Relaxed crystal structures

Li2LuSiN3 (C2/m), relaxed in r2SCAN:
{"group": "C2/m", "cell": {"a": 6.126, "b": 9.353, "c": 5.431, "beta": 96.74}, "sites": [["Lu", "4h", 0, 0.1914, 0.5], ["Si", "4i", 0.1711, 0, 0.1472], ["Li", "8j", 0.1617, 0.3404, 0.1214], ["N", "4i", 0.8863, 0, 0.1931], ["N", "8j", 0.2925, 0.1576, 0.2535]]}

Lu4O2NH5 (P-42m), relaxed in r2SCAN:
{"group": "P-42m", "cell": {"a": 5.164, "c": 5.149}, "sites": [["Lu", "4n", 0.2376, 0.2376, 0.2541], ["N", "1a", 0, 0, 0], ["O", "2f", 0.5, 0, 0.5], ["H", "1d", 0.5, 0.5, 0], ["H", "1b", 0.5, 0.5, 0.5], ["H", "1c", 0, 0, 0.5], ["H", "2e", 0.5, 0, 0]]}

K2LiLuH6 (Fm-3m), relaxed in r2SCAN:
{"group": "Fm-3m", "cell": {"a": 8.409}, "sites": [["Lu", "4a", 0, 0, 0], ["Li", "4b", 0.5, 0.5, 0.5], ["K", "8c", 0.25, 0.25, 0.25], ["H", "24e", 0.2488, 0, 0]]}

Cs2NaLuH6 (Fm-3m), relaxed in r2SCAN:
{"group": "Fm-3m", "cell": {"a": 9.137}, "sites": [["Lu", "4a", 0, 0, 0], ["Na", "4b", 0.5, 0.5, 0.5], ["Cs", "8c", 0.25, 0.25, 0.25], ["H", "24e", 0.232, 0, 0]]}

Cs2KLuH6 (Fm-3m), relaxed in r2SCAN:
{"group": "Fm-3m", "cell": {"a": 9.496}, "sites": [["Lu", "4a", 0, 0, 0], ["K", "4b", 0.5, 0.5, 0.5], ["Cs", "8c", 0.25, 0.25, 0.25], ["H", "24e", 0.2215, 0, 0]]}

Cs2RbLuH6 (Fm-3m), relaxed in r2SCAN:
{"group": "Fm-3m", "cell": {"a": 9.679}, "sites": [["Lu", "4a", 0, 0, 0], ["Rb", "4b", 0.5, 0.5, 0.5], ["Cs", "8c", 0.25, 0.25, 0.25], ["H", "24e", 0.2167, 0, 0]]}

Cs2RbLuH6 (I4/m), relaxed in r2SCAN:
{"group": "I4/m", "cell": {"a": 15.111, "c": 9.803}, "sites": [["Lu", "2a", 0, 0, 0], ["Lu", "8h", 0.4032, 0.196, 0], ["Rb", "2b", 0, 0, 0.5], ["Rb", "8h", 0.2677, 0.9119, 0], ["Cs", "16i", 0.2097, 0.106, 0.2731], ["Cs", "4d", 0, 0.5, 0.25], ["H", "4e", 0, 0, 0.2153], ["H", "8h", 0.1256, 0.0608, 0], ["H", "16i", 0.4025, 0.202, 0.2154], ["H", "8h", 0.5374, 0.1549, 0], ["H", "8h", 0.2718, 0.2428, 0], ["H", "8h", 0.4472, 0.3274, 0], ["H", "8h", 0.3627, 0.0644, 0]]}

Cs2RbLuH6 (Amm2), relaxed in r2SCAN:
{"group": "Amm2", "cell": {"a": 4.09, "b": 7.447, "c": 13.99}, "sites": [["Lu", "2a", 0, 0, 0], ["Rb", "2b", 0.5, 0.5, 0.963], ["Cs", "4e", 0.5, 0.2531, 0.2136], ["H", "2b", 0.5, 0, 0.0267], ["H", "2a", 0, 0, 0.1548], ["H", "4d", 0, 0.2729, 0.0552], ["H", "4d", 0, 0.1839, 0.8797]]}
